Relaxed structures: Ba4SbBiO

Films of Ba4SbBiO with (100) faces were cut to different thicknesses. Each has the bulk's composition, and bare surfaces. Indices refer to the conventional cell of the ordered crystal (I4mm). The in-plane lattice was held at the bulk's, and all atoms relaxed.

Ba4SbBiO (I4mm), relaxed in r2SCAN+D4:
{"group": "I4mm", "cell": {"a": 5.253, "c": 18.782}, "sites": [["Ba", "2a", 0, 0, 0.6534], ["Ba", "2a", 0, 0, 0], ["Ba", "4b", 0, 0.5, 0.3379], ["Bi", "2a", 0, 0, 0.1976], ["O", "2a", 0, 0, 0.8583], ["Sb", "2a", 0, 0, 0.4711]]}

The (100) surface of Ba4SbBiO (I4mm), 5.2 Å film, relaxed in r2SCAN:
14
Lattice="18.8563 0 0 0 5.2682 0 0 0 15.5946" pbc="T T F"
Ba 6.889 0 5.595
Ba 2.122 2.634 5.583
O 7.39 2.634 6.052
Ba 9.717 2.634 6.933
Sb 17.905 2.634 6.888
Bi 3.742 0 7.034
Ba 15.519 0 7.331
Ba 6.091 2.634 8.264
Bi 13.17 2.634 8.561
Ba 0.289 0 8.661
Sb 8.476 0 8.707
O 16.818 0 9.543
Ba 11.55 0 10.011
Ba 16.317 2.634 10

The (100) surface of Ba4SbBiO (I4mm), 5.2 Å film, relaxed in PBEsol:
14
Lattice="18.6209 0 0 0 5.1888 0 0 0 15.5946" pbc="T T F"
Ba 6.756 0 5.63
Ba 2.127 2.594 5.673
O 7.26 2.594 6.087
Ba 9.591 2.594 6.867
Sb 17.707 2.594 6.937
Bi 3.699 0 7.152
Ba 15.354 0 7.285
Ba 6.044 2.594 8.31
Bi 13.01 2.594 8.442
Ba 0.281 0 8.728
Sb 8.396 0 8.657
O 16.57 0 9.508
Ba 11.438 0 9.922
Ba 16.066 2.594 9.964

The (100) surface of Ba4SbBiO (I4mm), 5.2 Å film, relaxed in r2SCAN+D4:
14
Lattice="18.7816 0 0 0 5.2528 0 0 0 15.5946" pbc="T T F"
Ba 6.864 0 5.585
Ba 2.108 2.626 5.566
O 7.364 2.626 6.044
Ba 9.689 2.626 6.93
Sb 17.831 2.626 6.891
Bi 3.723 0 7.026
Ba 15.453 0 7.335
Ba 6.062 2.626 8.259
Bi 13.114 2.626 8.568
Ba 0.298 0 8.665
Sb 8.44 0 8.704
O 16.755 0 9.551
Ba 11.499 0 10.029
Ba 16.255 2.626 10.01

The (100) surface of Ba4SbBiO (I4mm), 7.8 Å film, relaxed in r2SCAN:
21
Lattice="18.8563 0 0 0 5.2682 0 0 0 18.1892" pbc="T T F"
Ba 15.725 0 6.133
Ba 6.582 0 6.339
Bi 13.163 2.634 6.515
O 7.134 2.634 6.583
Sb 18.153 2.634 6.602
Ba 2.5 2.634 6.795
Ba 9.691 2.634 6.838
Bi 3.774 0 9.095
Sb 8.9 0 9.095
Ba 12.843 0 9.095
O 15.727 0 9.095
Ba 18.398 0 9.095
Ba 6.389 2.634 9.095
Ba 15.634 2.634 9.095
Ba 2.5 2.634 11.395
Ba 9.691 2.634 11.351
O 7.134 2.634 11.606
Sb 18.153 2.634 11.588
Bi 13.163 2.634 11.674
Ba 6.582 0 11.85
Ba 15.725 0 12.056

The (100) surface of Ba4SbBiO (I4mm), 7.8 Å film, relaxed in PBEsol:
21
Lattice="18.6209 0 0 0 5.1888 0 0 0 18.1892" pbc="T T F"
Ba 15.556 0 6.235
Ba 6.464 0 6.351
O 7.02 2.594 6.612
Bi 12.998 2.594 6.602
Sb 17.943 2.594 6.64
Ba 2.514 2.594 6.829
Ba 9.523 2.594 6.86
Bi 3.713 0 9.095
Sb 8.75 0 9.095
Ba 12.635 0 9.095
O 15.591 0 9.095
Ba 18.24 0 9.095
Ba 6.276 2.594 9.095
Ba 15.478 2.594 9.095
Ba 9.523 2.594 11.329
Ba 2.514 2.594 11.361
Sb 17.943 2.594 11.549
O 7.02 2.594 11.577
Bi 12.998 2.594 11.587
Ba 6.464 0 11.839
Ba 15.556 0 11.954

The (100) surface of Ba4SbBiO (I4mm), 7.8 Å film, relaxed in r2SCAN+D4:
21
Lattice="18.7816 0 0 0 5.2528 0 0 0 18.1892" pbc="T T F"
Ba 15.672 0 6.136
Ba 6.541 0 6.331
Bi 13.108 2.626 6.527
O 7.088 2.626 6.582
Sb 18.09 2.626 6.607
Ba 2.512 2.626 6.788
Ba 9.642 2.626 6.837
Bi 3.751 0 9.095
Sb 8.862 0 9.095
Ba 12.787 0 9.095
O 15.671 0 9.095
Ba 18.348 0 9.095
Ba 6.355 2.626 9.095
Ba 15.582 2.626 9.095
Ba 2.512 2.626 11.402
Ba 9.642 2.626 11.352
O 7.088 2.626 11.607
Sb 18.09 2.626 11.582
Bi 13.108 2.626 11.662
Ba 6.541 0 11.858
Ba 15.672 0 12.054

The (100) surface of Ba4SbBiO (I4mm), 10.4 Å film, relaxed in r2SCAN:
28
Lattice="18.8563 0 0 0 5.2682 0 0 0 20.7838" pbc="T T F"
Ba 6.65 0 6.016
O 7.19 2.634 6.2
Ba 2.436 2.634 6.49
Ba 15.692 0 6.603
Ba 9.71 2.634 6.626
Sb 18.11 2.634 6.94
Bi 13.159 2.634 7.136
Bi 3.805 0 8.352
Sb 8.877 0 8.744
Ba 6.378 2.634 8.723
Ba 18.679 0 9.231
Ba 12.371 0 9.34
O 16.07 0 9.377
Ba 15.724 2.634 9.427
Ba 6.296 0 11.357
Ba 2.942 2.634 11.444
O 6.641 2.634 11.407
Ba 9.251 2.634 11.552
Sb 18.305 2.634 12.04
Ba 15.807 0 12.061
Bi 13.234 2.634 12.432
Bi 3.731 0 13.648
Sb 8.682 0 13.844
Ba 0.282 0 14.158
Ba 6.264 2.634 14.181
Ba 11.865 0 14.294
O 16.618 0 14.583
Ba 16.078 2.634 14.768

The (100) surface of Ba4SbBiO (I4mm), 10.4 Å film, relaxed in PBEsol:
28
Lattice="18.6209 0 0 0 5.1888 0 0 0 20.7838" pbc="T T F"
Ba 6.544 0 6.037
O 7.097 2.594 6.233
Ba 2.413 2.594 6.523
Ba 9.585 2.594 6.631
Ba 15.51 0 6.737
Sb 17.899 2.594 7.052
Bi 12.983 2.594 7.261
Bi 3.749 0 8.372
Sb 8.748 0 8.716
Ba 6.297 2.594 8.715
Ba 18.479 0 9.303
Ba 12.168 0 9.427
O 15.911 0 9.4
Ba 15.534 2.594 9.5
Ba 6.224 0 11.284
Ba 2.858 2.594 11.357
O 6.6 2.594 11.384
Ba 9.169 2.594 11.481
Ba 15.607 0 12.068
Sb 18.058 2.594 12.068
Bi 13.06 2.594 12.412
Bi 3.673 0 13.523
Sb 8.589 0 13.732
Ba 6.2 2.594 14.047
Ba 0.275 0 14.153
Ba 11.724 0 14.261
O 16.408 0 14.551
Ba 15.854 2.594 14.746

The (100) surface of Ba4SbBiO (I4mm), 10.4 Å film, relaxed in r2SCAN+D4:
28
Lattice="18.7816 0 0 0 5.2528 0 0 0 20.7838" pbc="T T F"
Ba 6.609 0 6.028
O 7.146 2.626 6.21
Ba 2.441 2.626 6.493
Ba 15.633 0 6.597
Ba 9.67 2.626 6.628
Sb 18.049 2.626 6.943
Bi 13.106 2.626 7.132
Bi 3.779 0 8.38
Ba 6.35 2.626 8.736
Sb 8.843 0 8.751
Ba 18.619 0 9.235
Ba 12.33 0 9.344
O 16.001 0 9.371
Ba 15.662 2.626 9.422
Ba 6.271 0 11.361
Ba 2.939 2.626 11.44
O 6.61 2.626 11.413
Ba 9.228 2.626 11.549
Ba 15.741 0 12.048
Sb 18.234 2.626 12.033
Bi 13.17 2.626 12.404
Bi 3.715 0 13.652
Sb 8.658 0 13.84
Ba 0.279 0 14.156
Ba 6.243 2.626 14.187
Ba 11.832 0 14.291
O 16.537 0 14.574
Ba 16 2.626 14.756

The (100) surface of Ba4SbBiO (I4mm), 13.0 Å film, relaxed in r2SCAN:
35
Lattice="18.8563 0 0 0 5.2682 0 0 0 23.3784" pbc="T T F"
Ba 15.761 0 6.157
Ba 6.58 0 6.303
O 7.11 2.634 6.53
Bi 13.152 2.634 6.555
Sb 18.22 2.634 6.609
Ba 2.569 2.634 6.749
Ba 9.667 2.634 6.828
Bi 3.772 0 8.921
Sb 8.892 0 9.049
Ba 12.58 0 9.03
O 15.927 0 8.971
Ba 18.588 0 9.025
Ba 6.394 2.634 9.032
Ba 15.672 2.634 8.98
Ba 6.419 0 11.689
Ba 15.737 0 11.689
Ba 2.773 2.634 11.689
O 6.814 2.634 11.689
Ba 9.515 2.634 11.689
Bi 13.123 2.634 11.689
Sb 18.268 2.634 11.689
Sb 8.892 0 14.33
Ba 12.58 0 14.349
Ba 6.394 2.634 14.346
O 15.927 0 14.407
Ba 18.588 0 14.353
Ba 15.672 2.634 14.398
Bi 3.772 0 14.457
Ba 2.569 2.634 16.63
Ba 9.667 2.634 16.551
O 7.11 2.634 16.849
Bi 13.152 2.634 16.824
Sb 18.22 2.634 16.77
Ba 6.58 0 17.075
Ba 15.761 0 17.221

The (100) surface of Ba4SbBiO (I4mm), 13.0 Å film, relaxed in PBEsol:
35
Lattice="18.6209 0 0 0 5.1888 0 0 0 23.3784" pbc="T T F"
Ba 15.577 0 6.267
Ba 6.478 0 6.379
O 7.022 2.594 6.595
Bi 12.995 2.594 6.647
Sb 17.998 2.594 6.688
Ba 2.552 2.594 6.819
Ba 9.535 2.594 6.883
Bi 3.717 0 8.971
O 15.767 0 8.994
Ba 15.48 2.594 9.034
Sb 8.761 0 9.083
Ba 12.392 0 9.078
Ba 18.379 0 9.075
Ba 6.302 2.594 9.07
Ba 6.323 0 11.689
Ba 15.55 0 11.689
Ba 2.74 2.594 11.689
O 6.75 2.594 11.689
Ba 9.382 2.594 11.689
Bi 12.954 2.594 11.689
Sb 18.035 2.594 11.689
Sb 8.761 0 14.296
Ba 12.392 0 14.3
Ba 18.379 0 14.304
Ba 6.302 2.594 14.308
Ba 15.48 2.594 14.345
Bi 3.717 0 14.408
O 15.767 0 14.385
Ba 9.535 2.594 16.495
Ba 2.552 2.594 16.56
Bi 12.995 2.594 16.731
Sb 17.998 2.594 16.691
O 7.022 2.594 16.784
Ba 6.478 0 17
Ba 15.577 0 17.111

The (100) surface of Ba4SbBiO (I4mm), 13.0 Å film, relaxed in r2SCAN+D4:
35
Lattice="18.7816 0 0 0 5.2528 0 0 0 23.3784" pbc="T T F"
Ba 15.697 0 6.161
Ba 6.547 0 6.314
O 7.071 2.626 6.536
Bi 13.101 2.626 6.565
Sb 18.154 2.626 6.618
Ba 2.568 2.626 6.752
Ba 9.631 2.626 6.836
Bi 3.75 0 8.934
Ba 12.536 0 9.036
O 15.86 0 8.978
Ba 18.524 0 9.035
Ba 6.364 2.626 9.04
Ba 15.611 2.626 8.988
Sb 8.858 0 9.058
Ba 6.385 0 11.689
Ba 15.675 0 11.689
Ba 2.77 2.626 11.689
O 6.774 2.626 11.689
Ba 9.481 2.626 11.689
Bi 13.068 2.626 11.689
Sb 18.201 2.626 11.689
Sb 8.858 0 14.32
Ba 12.536 0 14.342
Ba 18.524 0 14.344
Ba 6.364 2.626 14.338
Bi 3.75 0 14.445
O 15.86 0 14.4
Ba 15.611 2.626 14.39
Ba 9.631 2.626 16.542
Ba 2.568 2.626 16.626
O 7.071 2.626 16.843
Bi 13.101 2.626 16.814
Sb 18.154 2.626 16.76
Ba 6.547 0 17.064
Ba 15.697 0 17.218
